Relaxed structures from a DFT study of Al on Cd's site at the coherent twin boundary on (111) in CdTe (F-43m)

They can include metastable forms and reference structures, such as a clean host or a free molecule. Learned potentials proposed many of the starting structures, and made any amorphous part.

A guest at one site (AlCd119Te120, charge +1), relaxed in r2SCAN:
240
Lattice="13.9106 -8.0313 0 0 16.0625 0 0 0 37.8799" pbc="T T T"
Cd 11.607 -4.024 0.01
Cd 6.941 4.007 0.01
Cd 2.319 12.063 0.01
Te 4.652 -0.009 2.827
Te 9.291 -0.008 2.826
Te 13.909 0.018 2.826
Te 2.319 4.033 2.827
Te 11.578 4.005 2.825
Te 4.639 8.049 2.826
Te 9.257 8.024 2.826
Te 13.896 8.023 2.827
Te 6.971 12.036 2.826
Te 11.622 -4.033 2.869
Te 6.927 3.999 2.869
Te 2.319 12.08 2.869
Cd 6.98 -1.353 3.749
Cd 2.319 6.721 3.749
Cd 11.568 6.679 3.749
Cd 2.319 -1.293 3.761
Cd 11.608 -1.341 3.774
Cd 0.041 2.654 3.764
Cd 4.598 2.655 3.761
Cd 9.265 2.664 3.774
Cd 13.905 2.692 3.774
Cd 6.94 6.691 3.774
Cd 4.644 10.723 3.774
Cd 9.284 10.696 3.774
Te 9.31 -5.37 6.619
Te 6.976 -1.35 6.595
Te 11.625 -1.361 6.619
Te 9.238 2.661 6.619
Te 2.319 6.717 6.595
Te 6.924 6.671 6.619
Te 11.572 6.681 6.595
Te 0.004 10.747 6.619
Te 4.634 10.748 6.62
Te 2.319 -1.175 6.674
Te 0.142 2.595 6.675
Te 4.496 2.596 6.674
Cd 9.295 -2.689 7.573
Cd 4.666 -2.643 7.59
Al 2.319 1.339 7.568
Cd 6.941 1.296 7.59
Cd 11.592 1.339 7.557
Cd 9.253 5.342 7.573
Cd 0.044 5.364 7.591
Cd 4.594 5.364 7.59
Cd 13.881 5.387 7.591
Cd 11.606 9.327 7.59
Cd 2.319 9.394 7.572
Cd 6.956 9.37 7.557
Te 2.319 1.338 10.235
Te 4.649 -2.678 10.416
Te 9.277 -2.679 10.41
Te 6.963 1.329 10.416
Te 11.593 1.338 10.399
Te 0.005 5.365 10.416
Te 4.632 5.365 10.416
Te 9.271 5.352 10.41
Te 13.899 5.353 10.417
Te 2.319 9.374 10.409
Te 6.956 9.37 10.399
Te 11.586 9.36 10.416
Cd 13.892 -5.343 11.326
Cd 4.658 2.689 11.327
Cd 2.319 14.701 11.327
Cd 6.968 -1.346 11.384
Cd 11.583 -1.33 11.37
Cd 9.287 2.68 11.37
Cd 13.908 2.665 11.37
Cd 2.319 6.707 11.384
Cd 6.965 6.702 11.37
Cd 11.58 6.686 11.384
Cd 4.641 10.696 11.37
Cd 9.262 10.712 11.371
Te 2.319 -1.314 14.153
Te 6.963 -1.342 14.207
Te 11.6 -1.34 14.197
Te 0.022 2.665 14.153
Te 4.616 2.665 14.154
Te 9.269 2.671 14.197
Te 13.908 2.684 14.197
Te 2.319 6.7 14.207
Te 6.948 6.691 14.197
Te 11.586 6.689 14.207
Te 4.64 10.716 14.197
Te 9.279 10.703 14.197
Cd 11.611 -4.026 15.128
Cd 4.642 -0.003 15.145
Cd 2.319 4.021 15.145
Cd 6.938 4.005 15.128
Cd 13.907 8.029 15.145
Cd 2.319 12.068 15.128
Cd 6.963 -4.021 15.158
Cd 9.283 -0.004 15.158
Cd 11.585 4.01 15.158
Cd 0 8.041 15.159
Cd 4.638 8.041 15.158
Cd 9.266 8.027 15.159
Te 6.958 -4.017 17.987
Te 11.602 -4.021 17.963
Te 0.002 0.001 17.973
Te 4.635 0.001 17.973
Te 9.276 -0.002 17.987
Te 2.319 4.013 17.973
Te 6.947 4.01 17.963
Te 11.59 4.014 17.987
Te 0.001 8.034 17.987
Te 4.636 8.034 17.987
Te 9.272 8.029 17.987
Te 2.319 12.057 17.963
Cd 11.593 -6.693 18.931
Cd 4.637 -2.677 18.931
Cd 9.284 -2.683 18.929
Cd 2.319 1.338 18.932
Cd 6.955 1.338 18.931
Cd 11.592 1.338 18.942
Cd 9.263 5.348 18.929
Cd 0.001 5.353 18.931
Cd 4.636 5.353 18.931
Cd 2.319 9.382 18.929
Cd 6.955 9.37 18.942
Cd 0 13.386 18.931
Te 11.593 -6.693 21.765
Te 4.636 -2.676 21.765
Te 9.278 -2.68 21.764
Te 2.318 1.339 21.766
Te 6.954 1.338 21.765
Te 11.592 1.339 21.774
Te 0.001 5.353 21.765
Te 4.636 5.353 21.765
Te 9.269 5.352 21.765
Te 2.318 9.375 21.765
Te 6.955 9.37 21.774
Te 0 13.387 21.765
Cd 9.276 -5.355 22.719
Cd 2.318 -1.338 22.718
Cd 6.958 -1.341 22.712
Cd 11.594 -1.34 22.719
Cd 0 2.677 22.718
Cd 4.636 2.677 22.718
Cd 9.271 2.676 22.719
Cd 2.318 6.696 22.712
Cd 6.953 6.691 22.719
Cd 11.589 6.691 22.712
Cd 0 10.711 22.719
Cd 4.636 10.711 22.719
Te 9.274 -5.355 25.556
Te 2.318 -1.337 25.556
Te 6.955 -1.339 25.551
Te 11.593 -1.339 25.556
Te 0.001 2.676 25.556
Te 4.635 2.676 25.556
Te 9.273 2.677 25.557
Te 2.318 6.693 25.551
Te 6.954 6.692 25.557
Te 11.591 6.692 25.551
Te 0 10.709 25.557
Te 4.637 10.709 25.557
Cd 6.955 -4.015 26.505
Cd 11.593 -4.017 26.505
Cd 4.638 -0.001 26.506
Cd 9.273 -0.001 26.505
Cd 2.318 4.018 26.506
Cd 6.954 4.015 26.505
Cd 11.591 4.017 26.506
Cd 0.001 8.031 26.505
Cd 4.635 8.031 26.505
Cd 9.274 8.03 26.505
Cd 13.908 8.03 26.506
Cd 2.318 12.048 26.505
Te 6.956 -4.014 29.353
Te 11.593 -4.016 29.351
Te 4.639 -0.001 29.354
Te 9.273 -0.001 29.353
Te 2.318 4.018 29.354
Te 6.954 4.015 29.351
Te 11.592 4.017 29.353
Te 0.001 8.031 29.353
Te 4.636 8.031 29.353
Te 9.274 8.03 29.353
Te 13.909 8.03 29.354
Te 2.318 12.048 29.351
Cd 9.274 -5.354 30.292
Cd 2.318 -1.338 30.295
Cd 6.956 -1.339 30.301
Cd 11.592 -1.339 30.292
Cd 0 2.677 30.295
Cd 4.636 2.677 30.295
Cd 9.273 2.677 30.292
Cd 2.318 6.694 30.301
Cd 6.955 6.692 30.292
Cd 11.591 6.692 30.302
Cd 0 10.709 30.292
Cd 4.637 10.709 30.292
Te 9.275 -5.354 33.137
Te 2.319 -1.339 33.141
Te 6.959 -1.341 33.148
Te 11.593 -1.34 33.137
Te 0 2.677 33.141
Te 4.638 2.678 33.141
Te 9.272 2.677 33.137
Te 2.319 6.697 33.148
Te 6.955 6.692 33.137
Te 11.589 6.691 33.148
Te 0.001 10.71 33.137
Te 4.636 10.71 33.137
Cd 11.592 -6.692 34.079
Cd 4.637 -2.678 34.079
Cd 9.28 -2.68 34.084
Cd 2.319 1.339 34.073
Cd 6.956 1.34 34.079
Cd 11.592 1.339 34.069
Cd -0.001 5.354 34.079
Cd 4.638 5.354 34.079
Cd 9.268 5.351 34.084
Cd 2.318 9.377 34.084
Cd 6.955 9.37 34.069
Cd 0.001 13.384 34.079
Te 9.29 -2.687 36.935
Te 13.909 -2.674 36.93
Te 2.319 1.338 36.925
Te 6.959 1.338 36.93
Te 11.592 1.338 36.917
Te 9.257 5.345 36.935
Te 4.639 5.358 36.93
Te 13.908 5.351 36.93
Te 2.318 9.389 36.935
Te 6.955 9.37 36.917
Te 11.588 9.37 36.93
Te 4.639 13.382 36.93
Cd 4.639 -0.001 37.847
Cd 2.318 4.018 37.847
Cd 13.909 8.03 37.847
Cd 6.963 -4.018 37.855
Cd 9.28 -0.006 37.855
Cd 11.584 4.013 37.854
Cd 0.002 8.039 37.855
Cd 4.635 8.04 37.855
Cd 9.268 8.026 37.855

A guest at one site (AlCd119Te120, charge +1), relaxed in r2SCAN:
240
Lattice="13.9106 -8.0313 0 0 16.0625 0 0 0 37.8799" pbc="T T T"
Te 6.957 -4.008 2.842
Te 11.598 -4.021 2.842
Te 4.637 -0.01 2.827
Te 9.276 -0.001 2.833
Te 2.309 4.021 2.827
Te 6.965 4.021 2.827
Te 11.586 4.01 2.841
Te 0.007 8.029 2.842
Te 4.637 8.034 2.833
Te 9.266 8.029 2.842
Te 13.909 8.031 2.833
Te 2.317 12.055 2.842
Cd 4.637 2.677 3.704
Cd 9.274 -5.354 3.771
Cd 2.314 -1.33 3.781
Cd 6.96 -1.33 3.781
Cd 11.595 -1.34 3.764
Cd 0.005 2.669 3.78
Cd 9.269 2.67 3.78
Cd 2.328 6.693 3.78
Cd 6.946 6.693 3.78
Cd 11.59 6.691 3.764
Cd 0 10.709 3.771
Cd 4.637 10.712 3.764
Te 9.274 -5.354 6.624
Te 2.316 -1.324 6.638
Te 6.958 -1.324 6.638
Te 11.592 -1.338 6.614
Te 0.011 2.667 6.637
Te 4.637 2.678 6.567
Te 9.262 2.667 6.637
Te 2.333 6.688 6.637
Te 6.941 6.688 6.637
Te 11.593 6.693 6.614
Te 0 10.709 6.624
Te 4.637 10.708 6.614
Cd 4.637 -2.678 7.542
Cd 0 5.355 7.542
Cd 9.275 5.355 7.542
Cd 9.279 -2.677 7.565
Cd 11.595 1.335 7.565
Cd 2.349 1.357 7.554
Cd 6.924 1.357 7.553
Cd 4.637 5.319 7.553
Cd 13.906 5.354 7.565
Cd 2.321 9.375 7.564
Cd 6.953 9.375 7.565
Cd 11.589 9.366 7.564
Te 11.626 -6.681 10.415
Te 9.246 -2.654 10.415
Te 13.894 -2.667 10.397
Te 11.558 1.35 10.415
Te 9.29 5.364 10.397
Te 2.325 9.335 10.415
Te 6.949 9.335 10.415
Te 0.027 13.409 10.415
Te 4.637 13.366 10.397
Te 2.46 1.42 10.468
Te 6.813 1.421 10.468
Te 4.637 5.191 10.468
Cd 9.274 -5.355 11.348
Cd 0 10.708 11.347
Cd 2.357 -1.347 11.38
Cd 6.916 -1.347 11.381
Cd 11.574 -1.329 11.368
Cd 0.012 2.715 11.38
Al 4.637 2.678 11.358
Cd 9.262 2.715 11.38
Cd 2.292 6.663 11.381
Cd 6.982 6.663 11.38
Cd 11.61 6.703 11.369
Cd 4.637 10.688 11.368
Te 4.637 2.677 14.019
Te 9.274 -5.354 14.184
Te 13.904 -5.367 14.201
Te 6.97 -1.338 14.201
Te 11.6 -1.343 14.198
Te 9.28 2.664 14.201
Te 2.327 6.705 14.201
Te 6.948 6.705 14.201
Te 11.584 6.688 14.199
Te 0 10.708 14.184
Te 4.637 10.718 14.199
Te 2.304 14.725 14.201
Cd 4.637 -0.025 15.108
Cd 2.298 4.027 15.108
Cd 6.978 4.028 15.109
Cd 11.582 -4.017 15.157
Cd 9.293 -0.011 15.169
Cd 13.907 0.009 15.157
Cd 11.603 4.014 15.157
Cd 9.278 8.04 15.157
Cd 13.893 8.021 15.168
Cd 4.637 8.052 15.168
Cd 2.313 12.038 15.157
Cd 6.961 12.038 15.157
Te 4.637 0.025 17.937
Te 2.341 4.003 17.937
Te 6.934 4.003 17.938
Te 6.958 -4.008 17.983
Te 11.598 -4.022 17.984
Te 9.28 -0.004 17.992
Te 11.587 4.009 17.983
Te 0.008 8.029 17.983
Te 4.637 8.038 17.992
Te 9.266 8.029 17.984
Te 13.905 8.027 17.992
Te 2.316 12.054 17.984
Cd 4.637 -2.655 18.914
Cd 9.282 -2.683 18.945
Cd 2.315 1.337 18.93
Cd 6.959 1.336 18.93
Cd 11.601 1.334 18.945
Cd 0.02 5.343 18.914
Cd 9.255 5.343 18.914
Cd 13.903 5.349 18.944
Cd 4.637 5.358 18.93
Cd 2.318 9.379 18.944
Cd 6.956 9.379 18.945
Cd 11.584 9.365 18.944
Te 4.637 -2.667 21.749
Te 0.009 5.349 21.749
Te 9.265 5.349 21.749
Te 9.277 -2.678 21.773
Te 2.32 1.339 21.758
Te 6.953 1.339 21.758
Te 11.595 1.336 21.773
Te 4.637 5.352 21.758
Te 13.907 5.353 21.773
Te 2.319 9.373 21.773
Te 6.955 9.373 21.773
Te 11.59 9.367 21.773
Cd 9.274 -5.355 22.728
Cd 2.319 -1.338 22.717
Cd 6.955 -1.338 22.717
Cd 11.603 -1.345 22.715
Cd 0.001 2.676 22.716
Cd 4.637 2.677 22.718
Cd 9.273 2.676 22.717
Cd 2.319 6.692 22.717
Cd 6.954 6.692 22.716
Cd 11.581 6.686 22.715
Cd 0 10.708 22.727
Cd 4.637 10.72 22.715
Te 9.274 -5.355 25.56
Te 2.319 -1.337 25.55
Te 6.955 -1.338 25.551
Te 11.596 -1.341 25.55
Te 0.001 2.676 25.55
Te 4.637 2.677 25.551
Te 9.272 2.676 25.551
Te 2.319 6.692 25.551
Te 6.954 6.692 25.551
Te 11.587 6.69 25.55
Te 0 10.708 25.56
Te 4.637 10.713 25.55
Cd 6.955 -4.014 26.509
Cd 11.594 -4.017 26.509
Cd 4.637 0 26.507
Cd 9.276 -0.002 26.502
Cd 2.318 4.015 26.507
Cd 6.955 4.015 26.507
Cd 11.59 4.014 26.509
Cd 0.002 8.029 26.509
Cd 4.637 8.034 26.503
Cd 9.272 8.029 26.509
Cd 13.907 8.029 26.502
Cd 2.319 12.049 26.509
Te 0 0 29.347
Te 9.274 0 29.347
Te 4.637 8.031 29.347
Te 6.955 -4.015 29.352
Te 11.593 -4.016 29.352
Te 4.637 -0.001 29.351
Te 2.318 4.016 29.35
Te 6.955 4.016 29.35
Te 11.591 4.015 29.352
Te 0 8.031 29.352
Te 9.273 8.031 29.352
Te 2.319 12.047 29.352
Cd 9.273 -5.354 30.297
Cd 2.317 -1.338 30.297
Cd 6.956 -1.338 30.297
Cd 11.591 -1.338 30.297
Cd 0 2.676 30.297
Cd 4.637 2.677 30.295
Cd 9.273 2.676 30.297
Cd 2.32 6.693 30.297
Cd 6.954 6.693 30.297
Cd 11.593 6.693 30.297
Cd 0 10.708 30.297
Cd 4.637 10.707 30.297
Te 9.274 -5.354 33.14
Te 2.317 -1.339 33.139
Te 6.956 -1.339 33.139
Te 11.59 -1.337 33.138
Te -0.001 2.677 33.139
Te 4.637 2.677 33.137
Te 9.274 2.677 33.139
Te 2.318 6.694 33.139
Te 6.955 6.694 33.139
Te 11.594 6.694 33.138
Te 0 10.708 33.14
Te 4.637 10.706 33.139
Cd 11.591 -6.693 34.083
Cd 9.274 -2.678 34.083
Cd 13.909 -2.676 34.077
Cd 2.318 1.339 34.079
Cd 6.955 1.339 34.079
Cd 11.593 1.339 34.083
Cd 4.637 5.354 34.079
Cd 9.275 5.355 34.077
Cd 2.318 9.371 34.083
Cd 6.956 9.371 34.083
Cd 0 13.385 34.083
Cd 4.637 13.384 34.077
Te 9.276 -2.678 36.93
Te 13.906 -2.675 36.924
Te 2.319 1.339 36.925
Te 6.955 1.339 36.925
Te 11.594 1.337 36.93
Te 4.637 5.354 36.925
Te 9.277 5.357 36.924
Te 13.908 5.353 36.93
Te 2.318 9.373 36.93
Te 6.955 9.373 36.93
Te 11.59 9.369 36.93
Te 4.637 13.381 36.924
Cd 6.956 -4.013 37.871
Cd 11.594 -4.018 37.871
Cd 0 0 37.862
Cd 4.637 -0.005 37.856
Cd 9.273 0 37.862
Cd 2.314 4.018 37.856
Cd 6.96 4.018 37.856
Cd 11.59 4.013 37.87
Cd 0.003 8.031 37.871
Cd 4.637 8.031 37.862
Cd 9.271 8.031 37.871
Cd 2.317 12.05 37.871

A guest at one site (AlCd119Te120, charge +1), relaxed in r2SCAN:
240
Lattice="13.9106 -8.0313 0 0 16.0625 0 0 0 37.8799" pbc="T T T"
Te 6.953 -3.978 2.832
Te 11.625 -4.031 2.831
Te 9.291 -0.01 2.813
Te 11.559 4 2.832
Te 0.03 8.011 2.832
Te 9.243 8.011 2.832
Te 13.893 8.022 2.813
Te 4.637 8.052 2.813
Te 2.321 12.084 2.832
Te 4.636 0.164 2.891
Te 2.46 3.934 2.89
Te 6.813 3.934 2.891
Cd 9.274 -5.354 3.771
Cd 11.613 -1.35 3.779
Cd 2.291 -1.308 3.799
Cd 6.982 -1.308 3.799
Cd 0.013 2.639 3.799
Cd 9.261 2.639 3.799
Al 4.637 2.678 3.782
Cd 2.358 6.701 3.799
Cd 6.916 6.701 3.799
Cd 11.571 6.681 3.778
Cd 0 10.709 3.771
Cd 4.637 10.733 3.779
Te 4.637 2.677 6.444
Te 9.274 -5.354 6.607
Te 13.904 -5.343 6.619
Te 6.949 -1.35 6.62
Te 11.586 -1.335 6.61
Te 9.281 2.688 6.62
Te 2.305 6.693 6.619
Te 6.969 6.693 6.62
Te 11.598 6.696 6.61
Te 0 10.708 6.607
Te 4.637 10.701 6.61
Te 2.325 14.712 6.62
Cd 2.296 1.326 7.534
Cd 6.978 1.325 7.534
Cd 4.637 5.38 7.534
Cd 9.282 -2.684 7.579
Cd 13.893 -2.667 7.589
Cd 11.602 1.335 7.579
Cd 13.903 5.347 7.579
Cd 9.292 5.364 7.589
Cd 2.316 9.38 7.579
Cd 6.958 9.38 7.579
Cd 11.583 9.367 7.579
Cd 4.637 13.365 7.589
Te 11.594 -6.693 10.411
Te 9.274 -2.677 10.411
Te 2.335 1.347 10.367
Te 6.94 1.347 10.368
Te 11.592 1.338 10.411
Te 4.638 5.335 10.367
Te -0.001 5.355 10.416
Te 9.276 5.355 10.416
Te 2.319 9.368 10.411
Te 6.956 9.368 10.411
Te 0.002 13.386 10.411
Te 4.638 13.383 10.416
Cd 9.274 -5.355 11.37
Cd 2.319 -1.328 11.352
Cd 6.956 -1.328 11.352
Cd 11.59 -1.337 11.371
Cd 0.011 2.671 11.352
Cd 4.637 2.676 11.374
Cd 9.265 2.671 11.352
Cd 2.329 6.686 11.352
Cd 6.946 6.686 11.352
Cd 11.596 6.694 11.371
Cd 0.001 10.708 11.37
Cd 4.638 10.704 11.371
Te 9.275 -5.355 14.198
Te 2.318 -1.333 14.184
Te 6.958 -1.333 14.184
Te 11.595 -1.34 14.2
Te 0.006 2.672 14.184
Te 4.638 2.676 14.195
Te 9.27 2.672 14.184
Te 2.326 6.69 14.184
Te 6.95 6.69 14.184
Te 11.591 6.691 14.2
Te 0.001 10.708 14.198
Te 4.638 10.71 14.2
Cd 6.957 -4.009 15.144
Cd 11.599 -4.021 15.144
Cd 0 -0.001 15.15
Cd 4.638 -0.004 15.146
Cd 9.275 -0.001 15.15
Cd 2.316 4.016 15.146
Cd 6.959 4.016 15.146
Cd 11.587 4.011 15.144
Cd 0.007 8.028 15.144
Cd 4.638 8.031 15.15
Cd 9.268 8.028 15.144
Cd 2.319 12.053 15.144
Te 6.956 -4.013 17.979
Te 11.595 -4.018 17.979
Te 0 -0.001 17.982
Te 4.638 0 17.98
Te 9.275 -0.001 17.983
Te 2.319 4.015 17.98
Te 6.956 4.015 17.98
Te 11.59 4.014 17.979
Te 0.003 8.029 17.979
Te 4.638 8.031 17.983
Te 9.272 8.029 17.979
Te 2.319 12.049 17.979
Cd 4.638 -2.677 18.933
Cd 9.276 -2.679 18.93
Cd 2.319 1.338 18.931
Cd 6.956 1.338 18.931
Cd 11.595 1.337 18.93
Cd 0.001 5.353 18.933
Cd 4.638 5.353 18.931
Cd 9.274 5.353 18.933
Cd 2.319 9.372 18.93
Cd 6.956 9.372 18.93
Cd 11.59 9.368 18.929
Cd -0.001 13.383 18.93
Te 11.592 -6.693 21.768
Te 4.637 -2.677 21.771
Te 9.274 -2.678 21.768
Te 2.319 1.338 21.769
Te 6.955 1.338 21.769
Te 11.593 1.338 21.768
Te 0.001 5.354 21.771
Te 4.637 5.353 21.769
Te 9.274 5.354 21.771
Te 2.319 9.37 21.768
Te 6.956 9.37 21.768
Te 0 13.385 21.768
Cd 9.274 -5.354 22.715
Cd 2.318 -1.338 22.715
Cd 6.957 -1.338 22.715
Cd 11.592 -1.339 22.714
Cd 0 2.675 22.715
Cd 4.637 2.677 22.716
Cd 9.274 2.675 22.715
Cd 2.32 6.693 22.715
Cd 6.955 6.693 22.715
Cd 11.593 6.693 22.714
Cd 0 10.708 22.715
Cd 4.637 10.708 22.714
Te 9.274 -5.354 25.557
Te 2.317 -1.337 25.557
Te 6.957 -1.337 25.557
Te 11.591 -1.338 25.556
Te 0.001 2.675 25.557
Te 4.637 2.677 25.558
Te 9.273 2.675 25.557
Te 2.32 6.693 25.557
Te 6.953 6.693 25.557
Te 11.593 6.693 25.556
Te 0 10.708 25.557
Te 4.637 10.707 25.556
Cd 6.954 -4.015 26.5
Cd 11.593 -4.015 26.5
Cd -0.001 -0.001 26.509
Cd 4.637 -0.001 26.502
Cd 9.275 -0.001 26.509
Cd 2.318 4.016 26.502
Cd 6.956 4.016 26.502
Cd 11.591 4.016 26.5
Cd 0 8.03 26.5
Cd 4.637 8.033 26.509
Cd 9.273 8.03 26.5
Cd 2.319 12.048 26.5
Te 6.954 -4.014 29.351
Te 11.593 -4.015 29.351
Te 4.637 0 29.354
Te 9.277 -0.002 29.362
Te 2.318 4.016 29.354
Te 6.956 4.016 29.354
Te 11.59 4.016 29.351
Te 0 8.03 29.351
Te 4.637 8.036 29.362
Te 9.273 8.031 29.351
Te 13.907 8.03 29.362
Te 2.319 12.048 29.351
Cd 9.274 -5.354 30.283
Cd 2.319 -1.339 30.293
Cd 6.955 -1.339 30.293
Cd 11.598 -1.342 30.299
Cd -0.001 2.678 30.293
Cd 4.637 2.678 30.288
Cd 9.274 2.678 30.293
Cd 2.317 6.693 30.293
Cd 6.956 6.693 30.293
Cd 11.586 6.69 30.298
Cd 0 10.709 30.283
Cd 4.637 10.716 30.299
Te 9.273 -5.353 33.13
Te 13.906 -5.354 33.144
Te 6.957 -1.341 33.144
Te 11.608 -1.347 33.149
Te 4.636 2.678 33.139
Te 9.277 2.677 33.144
Te 2.316 6.697 33.144
Te 6.957 6.697 33.144
Te 11.575 6.684 33.149
Te -0.001 10.709 33.131
Te 4.636 10.728 33.149
Te 2.316 14.722 33.144
Cd 4.636 -2.66 34.103
Cd 9.281 -2.679 34.068
Cd 2.316 1.338 34.061
Cd 6.957 1.338 34.061
Cd 11.598 1.334 34.068
Cd 0.014 5.346 34.103
Cd 9.259 5.346 34.103
Cd 4.637 5.357 34.061
Cd 13.902 5.352 34.068
Cd 2.32 9.378 34.068
Cd 6.953 9.379 34.068
Cd 11.586 9.365 34.068
Te 9.288 -2.686 36.919
Te 2.303 1.331 36.921
Te 6.97 1.331 36.921
Te 11.607 1.331 36.919
Te 13.896 5.345 36.919
Te 4.636 5.372 36.921
Te 2.317 9.388 36.919
Te 6.956 9.388 36.919
Te 11.576 9.363 36.919
Te 4.636 -2.641 36.963
Te 0.03 5.337 36.963
Te 9.243 5.338 36.963
Cd 9.296 -0.013 37.846
Cd 13.887 8.019 37.845
Cd 4.637 8.059 37.846
Cd 6.961 -4.001 37.866
Cd 11.601 -4.027 37.865
Cd 4.637 0.048 37.859
Cd 2.359 3.993 37.858
Cd 6.914 3.993 37.859
Cd 11.582 4.004 37.865
Cd 0.015 8.03 37.865
Cd 9.258 8.03 37.865
Cd 2.312 12.062 37.866
